Relaxed crystal structures

Cr2XeF10 (P-1), relaxed in r2SCAN+U+rVV10:
{"group": "P-1", "cell": {"a": 8.355, "b": 9.117, "c": 10.275, "alpha": 77.23, "beta": 81.11, "gamma": 87.84}, "sites": [["Cr", "2i", 0.0858, 0.3407, 0.2083], ["Cr", "2i", 0.1039, 0.7444, 0.0609], ["Cr", "2i", 0.2142, 0.2522, 0.524], ["Cr", "2i", 0.29, 0.0802, 0.8747], ["Xe", "2i", 0.2995, 0.8783, 0.43], ["Xe", "2i", 0.4227, 0.4843, 0.7745], ["F", "2i", 0.0551, 0.6495, 0.9262], ["F", "2i", 0.0613, 0.5637, 0.1846], ["F", "2i", 0.0672, 0.1277, 0.5107], ["F", "2i", 0.0896, 0.654, 0.6747], ["F", "2i", 0.0946, 0.3886, 0.5782], ["F", "2i", 0.1069, 0.1495, 0.2289], ["F", "2i", 0.1036, 0.8396, 0.187], ["F", "2i", 0.1307, 0.2232, 0.9202], ["F", "2i", 0.1291, 0.9286, 0.9262], ["F", "2i", 0.2212, 0.3494, 0.3395], ["F", "2i", 0.2153, 0.1388, 0.7055], ["F", "2i", 0.2544, 0.393, 0.0827], ["F", "2i", 0.2613, 0.6785, 0.4025], ["F", "2i", 0.3068, 0.706, 0.0276], ["F", "2i", 0.3378, 0.0457, 0.0346], ["F", "2i", 0.3615, 0.0924, 0.4595], ["F", "2i", 0.405, 0.3306, 0.5223], ["F", "2i", 0.426, 0.9627, 0.8056], ["F", "2i", 0.4103, 0.7003, 0.7382], ["F", "2i", 0.4454, 0.2392, 0.816]]}

KCrF3 (I4/mcm), relaxed in r2SCAN+U+rVV10:
{"group": "I4/mcm", "cell": {"a": 5.992, "c": 8.022}, "sites": [["K", "4a", 0, 0, 0.25], ["Cr", "4d", 0, 0.5, 0], ["F", "4b", 0, 0.5, 0.25], ["F", "8h", 0.2316, 0.7316, 0]]}

CrF3 (R-3c), relaxed in r2SCAN+U+rVV10:
{"group": "R-3c", "cell": {"a": 4.839, "c": 13.304}, "sites": [["Cr", "6b", 0, 0, 0], ["F", "18e", 0.6413, 0, 0.25]]}

CrF3 (I4132), relaxed in r2SCAN+U+rVV10:
{"group": "I4_132", "cell": {"a": 8.316}, "sites": [["Cr", "8a", 0.125, 0.125, 0.125], ["F", "24g", 0.125, 0.1049, 0.3549]]}

Cr2BF9 (P4132), relaxed in r2SCAN+U+rVV10:
{"group": "P4_132", "cell": {"a": 8.412}, "sites": [["Cr", "8c", 0.131, 0.131, 0.131], ["B", "4b", 0.875, 0.875, 0.875], ["F", "12d", 0.125, 0.1077, 0.3577], ["F", "12d", 0.125, 0.903, 0.153], ["F", "12d", 0.125, 0.4853, 0.7353]]}

CsCr2F6 (Imma), relaxed in r2SCAN+U+rVV10:
{"group": "Imma", "cell": {"a": 7.216, "b": 7.421, "c": 10.585}, "sites": [["Cs", "4e", 0, 0.25, 0.6288], ["Cr", "4a", 0, 0, 0], ["Cr", "4c", 0.25, 0.25, 0.25], ["F", "4e", 0, 0.25, 0.3232], ["F", "4e", 0, 0.25, 0.9485], ["F", "16j", 0.1889, 0.0386, 0.1233]]}

Cr4Ge3F24 (R-3), relaxed in r2SCAN+U+rVV10:
{"group": "R-3", "cell": {"a": 9.636, "c": 13.262}, "sites": [["Cr", "3a", 0, 0, 0], ["Cr", "9d", 0.5, 0, 0.5], ["Ge", "9e", 0.5, 0, 0], ["F", "18f", 0.6799, 0.5, 0.2498], ["F", "18f", 0.1734, 0.4822, 0.2606], ["F", "18f", 0.6782, 0.9957, 0.2492], ["F", "18f", 0.1789, 0.9984, 0.2514]]}

Cr4Si3F24 (R-3), relaxed in r2SCAN+U+rVV10:
{"group": "R-3", "cell": {"a": 9.501, "c": 12.976}, "sites": [["Cr", "3a", 0, 0, 0], ["Cr", "9d", 0.5, 0, 0.5], ["Si", "9e", 0.5, 0, 0], ["F", "18f", 0.6734, 0.4978, 0.2481], ["F", "18f", 0.1787, 0.4761, 0.2629], ["F", "18f", 0.6814, 0.9924, 0.2539], ["F", "18f", 0.181, 0.9923, 0.2543]]}

Cr4Si3F24 (R-3), relaxed in r2SCAN+U:
{"group": "R-3", "cell": {"a": 9.654, "c": 12.982}, "sites": [["Cr", "3a", 0, 0, 0], ["Cr", "9d", 0.5, 0, 0.5], ["Si", "9e", 0.5, 0, 0], ["F", "18f", 0.6787, 0.4982, 0.2483], ["F", "18f", 0.1831, 0.4757, 0.2631], ["F", "18f", 0.6864, 0.9924, 0.2538], ["F", "18f", 0.1861, 0.9924, 0.2542]]}

Be3Cr2F12 (R-3), relaxed in r2SCAN+U+rVV10:
{"group": "R-3", "cell": {"a": 9.381, "c": 13.337}, "sites": [["Cr", "3a", 0, 0, 0], ["Cr", "9d", 0.5, 0, 0.5], ["Be", "18f", -0.0083, 0.1658, 0.3805], ["F", "18f", 0.6714, 0.4973, 0.2482], ["F", "18f", 0.149, 0.1566, 0.4089], ["F", "18f", -0.0074, 0.3184, 0.4262], ["F", "18f", -0.0151, 0.1702, 0.2632]]}

Cr2F5 (C2/c), relaxed in r2SCAN+U+rVV10:
{"group": "C2/c", "cell": {"a": 7.707, "b": 7.381, "c": 7.371, "beta": 123.86}, "sites": [["Cr", "4a", 0, 0, 0], ["Cr", "4b", 0, 0.5, 0], ["F", "4e", 0, 0.0731, 0.25], ["F", "8f", 0.2973, 0.9685, 0.1782], ["F", "8f", 0.0346, 0.2456, 0.957]]}
